Relaxed surfaces of CrAu4 (I4/m)

Miller indices refer to the conventional cell with roughly a = 6.5 Å, c = 4.1 Å. A slab's termination, or an adsorbate's site, needn't be the most stable one. Unless it was free, the lattice is the bulk crystal's, which may come from another functional.

A (121) slab (40 Au and 10 Cr atoms), relaxed in r2SCAN:
50
Lattice="7.642 0 0 3.2247 9.4616 0 0 0 23.76" pbc="T T F"
Au 6.51 1.376 7.117
Au 3.718 2.281 7.114
Au 8.67 3.213 7.137
Au 5.932 4.171 7.125
Au 8.122 6.107 7.117
Au 5.331 7.012 7.114
Au 10.282 7.944 7.137
Au 7.545 8.902 7.125
Cr 1.585 0.392 7.217
Cr 3.197 5.123 7.217
Au 7.565 0.07 9.508
Au 4.863 0.995 9.545
Cr 7.023 2.898 9.486
Au 4.309 3.868 9.522
Au 9.178 4.801 9.508
Au 6.475 5.726 9.545
Cr 8.636 7.628 9.486
Au 5.922 8.599 9.522
Au 2.107 1.943 9.55
Au 3.72 6.674 9.55
Au 5.382 2.583 11.845
Au 6.995 7.314 11.845
Cr 3.225 0.685 11.88
Au 8.143 1.659 11.885
Au 2.679 3.517 11.915
Au 7.56 4.442 11.875
Cr 4.837 5.416 11.88
Au 9.756 6.389 11.885
Au 4.292 8.248 11.915
Au 9.173 9.173 11.875
Au 1.586 0.375 14.215
Au 3.753 2.232 14.238
Au 5.954 4.158 14.21
Au 3.199 5.105 14.215
Au 5.365 6.963 14.238
Au 7.567 8.889 14.21
Au 6.526 1.3 14.252
Cr 8.681 3.203 14.274
Au 8.138 6.03 14.252
Cr 10.293 7.934 14.274
Cr 4.864 0.978 16.543
Cr 6.477 5.708 16.543
Au 2.129 1.929 16.635
Au 7.034 2.888 16.623
Au 4.344 3.82 16.646
Au 9.194 4.724 16.643
Au 3.742 6.66 16.635
Au 8.646 7.619 16.623
Au 5.956 8.55 16.646
Au 10.807 9.455 16.643

A (110) slab (24 Au and 6 Cr atoms), relaxed in r2SCAN:
30
Lattice="4.1083 0 0 0 9.1128 0 0 0 27.037" pbc="T T F"
Au 2.054 0.768 7.302
Au 0 5.324 7.302
Au 0 2.655 8.002
Au 2.054 7.211 8.002
Cr 2.054 4.496 8.915
Cr 0 9.052 8.915
Au 2.054 1.852 9.884
Au 0 6.409 9.884
Au 0 3.675 10.771
Au 2.054 8.231 10.771
Au 0 0.864 11.693
Au 2.054 5.42 11.693
Au 2.054 2.725 12.637
Au 0 7.282 12.637
Cr 2.054 0 13.519
Cr 0 4.556 13.519
Au 0 1.831 14.401
Au 2.054 6.388 14.401
Au 2.054 3.693 15.344
Au 0 8.249 15.344
Au 2.054 0.882 16.266
Au 0 5.438 16.266
Au 0 2.704 17.153
Au 2.054 7.261 17.153
Cr 0 0.061 18.122
Cr 2.054 4.617 18.122
Au 2.054 1.901 19.035
Au 0 6.458 19.035
Au 0 3.789 19.735
Au 2.054 8.345 19.735

A (231) slab (56 Au and 14 Cr atoms), relaxed in r2SCAN:
70
Lattice="9.9961 0 0 -0.7768 10.4131 0 0 0 25.4331" pbc="T T F"
Au 1.505 0.749 7.313
Au 6.503 0.749 7.313
Au 4.078 2.049 7.558
Au 9.076 2.049 7.558
Cr 1.599 3.416 7.902
Cr 6.597 3.416 7.902
Au 4.121 4.794 8.077
Au 9.119 4.794 8.077
Au 1.62 6.171 8.379
Au 6.618 6.171 8.379
Au 4.079 7.589 8.659
Au 9.077 7.589 8.659
Au 1.627 8.955 8.958
Au 6.625 8.955 8.958
Cr 4.123 10.316 9.379
Cr 9.121 10.316 9.379
Au 2.494 1.311 9.848
Au 7.492 1.311 9.848
Au 0.013 2.774 10.178
Au 5.011 2.774 10.178
Au 2.473 4.215 10.443
Au 7.471 4.215 10.443
Au 0.019 5.639 10.757
Au 5.017 5.639 10.757
Cr 2.524 7.048 10.984
Cr 7.522 7.048 10.984
Au 0.03 8.425 11.33
Au 5.028 8.425 11.33
Au 2.549 9.8 11.737
Au 7.547 9.8 11.737
Au 0.769 0.811 12.097
Au 5.767 0.811 12.097
Au 3.322 2.252 12.449
Au 8.32 2.252 12.449
Cr 0.844 3.678 12.717
Cr 5.842 3.678 12.717
Au 3.365 5.103 12.984
Au 8.363 5.103 12.984
Au 0.92 6.545 13.336
Au 5.918 6.545 13.336
Au 3.361 7.968 13.696
Au 8.359 7.968 13.696
Au 0.882 9.343 14.103
Au 5.88 9.343 14.103
Cr 4.163 0.308 14.449
Cr 9.161 0.308 14.449
Au 1.669 1.716 14.676
Au 6.667 1.716 14.676
Au 4.214 3.14 14.99
Au 9.212 3.14 14.99
Au 1.676 4.581 15.255
Au 6.674 4.581 15.255
Au 4.192 6.044 15.585
Au 9.19 6.044 15.585
Cr 1.786 7.452 16.054
Cr 6.784 7.452 16.054
Au 4.283 8.813 16.475
Au 9.281 8.813 16.475
Au 1.83 10.18 16.775
Au 6.828 10.18 16.775
Au 0.068 1.184 17.054
Au 5.066 1.184 17.054
Au 2.566 2.561 17.357
Au 7.564 2.561 17.357
Cr 0.09 3.939 17.531
Cr 5.088 3.939 17.531
Au 2.608 5.307 17.875
Au 7.606 5.307 17.875
Au 0.184 6.606 18.121
Au 5.182 6.606 18.121

A (301) slab (48 Au and 12 Cr atoms), relaxed in r2SCAN:
60
Lattice="6.4437 0 0 0 13.9078 0 0 0 25.2848" pbc="T T F"
Au 3.708 2.38 7.346
Au 0.486 9.334 7.346
Au 1.841 4.464 7.648
Au 5.063 11.418 7.648
Cr 6.43 6.646 8.016
Cr 3.208 13.6 8.016
Au 1.181 1.75 8.156
Au 4.402 8.704 8.156
Au 5.701 3.945 8.495
Au 2.479 10.899 8.495
Au 3.856 6.026 8.905
Au 0.634 12.98 8.905
Au 5.193 1.181 9.38
Au 1.971 8.134 9.38
Cr 3.224 3.347 9.812
Cr 0.002 10.301 9.812
Au 1.297 5.487 10.197
Au 4.519 12.441 10.197
Au 2.527 0.638 10.552
Au 5.749 7.592 10.552
Au 0.657 2.728 10.954
Au 3.879 9.682 10.954
Au 5.139 4.844 11.297
Au 1.917 11.797 11.297
Cr 0.012 0.011 11.684
Cr 3.234 6.965 11.684
Au 4.533 2.129 12.031
Au 1.311 9.083 12.031
Au 2.573 4.249 12.419
Au 5.795 11.203 12.419
Au 0.649 6.346 12.866
Au 3.871 13.3 12.866
Au 1.911 1.511 13.253
Au 5.133 8.465 13.253
Cr 6.432 3.629 13.601
Cr 3.21 10.583 13.601
Au 4.526 5.751 13.988
Au 1.305 12.705 13.988
Au 5.786 0.913 14.33
Au 2.565 7.867 14.33
Au 3.916 3.003 14.732
Au 0.694 9.957 14.732
Au 1.925 5.107 15.088
Au 5.147 12.061 15.088
Cr 3.22 0.294 15.473
Cr 6.441 7.248 15.473
Au 1.251 2.46 15.905
Au 4.473 9.414 15.905
Au 5.809 4.568 16.379
Au 2.588 11.522 16.379
Au 3.964 6.649 16.79
Au 0.742 13.603 16.79
Au 5.263 1.891 17.129
Au 2.041 8.845 17.129
Cr 3.236 3.948 17.269
Cr 0.014 10.902 17.269
Au 1.38 6.131 17.637
Au 4.602 13.084 17.637
Au 2.735 1.261 17.939
Au 5.957 8.214 17.939
